Relaxed crystal structures

UHf4N6 (Cmcm), relaxed in r2SCAN:
{"group": "Cmcm", "cell": {"a": 3.195, "b": 10.646, "c": 16.083}, "sites": [["U", "4c", 0, 0.1562, 0.25], ["Hf", "8f", 0, 0.1006, 0.634], ["Hf", "8f", 0, 0.3658, 0.5473], ["N", "4a", 0, 0, 0], ["N", "4c", 0, 0.8127, 0.25], ["N", "8f", 0, 0.2702, 0.084], ["N", "8f", 0, 0.4651, 0.6598]]}

CoHf2N2 (I4/mmm), relaxed in r2SCAN:
{"group": "I4/mmm", "cell": {"a": 3.141, "c": 11.817}, "sites": [["Co", "2a", 0, 0, 0], ["Hf", "4e", 0, 0, 0.3559], ["N", "4e", 0, 0, 0.1662]]}

CrHf4N5 (R-3m), relaxed in r2SCAN:
{"group": "R-3m", "cell": {"a": 3.166, "c": 38.185}, "sites": [["Cr", "3a", 0, 0, 0], ["Hf", "6c", 0, 0, 0.2012], ["Hf", "6c", 0, 0, 0.3967], ["N", "3b", 0, 0, 0.5], ["N", "6c", 0, 0, 0.097], ["N", "6c", 0, 0, 0.3039]]}

UHf3N4 (R-3m), relaxed in r2SCAN:
{"group": "R-3m", "cell": {"a": 3.226, "c": 32.808}, "sites": [["U", "3a", 0, 0, 0], ["Hf", "3b", 0, 0, 0.5], ["Hf", "6c", 0, 0, 0.2469], ["N", "6c", 0, 0, 0.1273], ["N", "6c", 0, 0, 0.3834]]}

CoHf6N4 (Cmcm), relaxed in r2SCAN:
{"group": "Cmcm", "cell": {"a": 3.22, "b": 10.815, "c": 16.854}, "sites": [["Co", "4c", 0, 0.16, 0.25], ["Hf", "4a", 0, 0, 0], ["Hf", "4c", 0, 0.8414, 0.25], ["Hf", "8f", 0, 0.2738, 0.0824], ["Hf", "8f", 0, 0.4571, 0.6562], ["N", "8f", 0, 0.0934, 0.6194], ["N", "8f", 0, 0.3624, 0.5383]]}
